Relaxed point defects in Y2ZnSe4 (P63mc)

Each is one defect in a periodic cell, named by the atoms that it adds and removes. Nearby atoms may have rearranged, and its site needn't be the most stable one. Unless it was free, the lattice is the bulk crystal's, which may come from another functional.

One Se vacancy (Se47Y24Zn12), relaxed in r2SCAN+rVV10:
83
Lattice="0 0 13.1251 12.1759 7.0298 0 -12.1759 7.0298 0" pbc="T T T"
Zn -4.037 2.345 0.843
Zn -8.116 9.372 0.846
Zn 0.009 9.354 0.843
Se -6.114 3.543 1.613
Se 1.985 3.541 1.578
Se -1.992 3.559 1.613
Se -8.063 6.994 1.646
Se -0.019 6.975 1.613
Se 8.126 6.974 1.597
Se -6.03 10.515 1.646
Se -2.066 10.553 1.613
Se 2.082 10.564 1.597
Se -4.059 7.03 1.777
Se 4.068 7.033 1.76
Se 0.002 14.049 1.76
Y -0.001 2.364 3.277
Y -10.114 5.85 3.284
Y -6.045 5.802 3.324
Y 2.011 5.849 3.277
Y 6.112 5.834 3.284
Y -3.989 9.364 3.324
Y 4.064 9.387 3.308
Y -2.039 12.876 3.308
Y -2.036 5.862 3.386
Se -1.934 1.123 4.934
Se -8.1 4.714 4.931
Se 0.026 4.672 4.928
Se 4.065 4.735 4.907
Se 2.119 8.144 4.934
Se 6.024 8.137 4.922
Se -10.185 8.172 4.907
Se -4.074 11.687 4.931
Se 0.023 11.804 4.922
Se -4.08 4.797 4.975
Se -2.135 8.164 4.975
Zn -4.736 7.421 5.717
Zn -12.144 7.027 5.946
Zn 4.077 7.004 5.946
Y -4.054 2.377 6.388
Y -0.027 9.353 6.388
Y 4.025 2.363 6.454
Zn -0.015 4.695 7.41
Zn 8.135 4.713 7.428
Zn 4.044 11.688 7.428
Se 2.09 3.48 8.148
Se -8.105 7.081 8.119
Se -6.126 10.509 8.119
Se -2.06 3.482 8.155
Se -4.093 7.05 8.193
Se 0.013 7.072 8.155
Se 8.12 7.094 8.155
Se -1.979 10.541 8.151
Se 1.975 10.51 8.155
Se 6.116 10.503 8.151
Se -12.164 7.028 8.333
Se 4.066 7.02 8.333
Y -4.069 4.714 9.785
Y -6.072 8.192 9.825
Y -2.058 8.197 9.785
Y -2.045 1.188 9.86
Y 4.079 4.662 9.867
Y -10.115 8.196 9.867
Y 2.007 8.207 9.86
Y 6.113 8.216 9.865
Y 0 11.687 9.865
Se 0.016 2.268 11.48
Se -4.054 2.384 11.471
Se -6.019 5.897 11.475
Se -2.115 5.907 11.456
Se 2.103 5.882 11.48
Se 6.029 5.894 11.497
Se 10.217 5.9 11.496
Se -4.057 9.294 11.475
Se -0.033 9.349 11.471
Se 4.057 9.291 11.496
Se -8.092 9.359 11.481
Se 1.969 12.921 11.497
Zn 0.002 0.008 12.497
Zn -4.063 7.032 12.502
Zn 4.053 7.024 12.497
Y -8.099 4.692 12.999
Y -0.028 4.703 12.987
Y -4.054 11.697 12.999
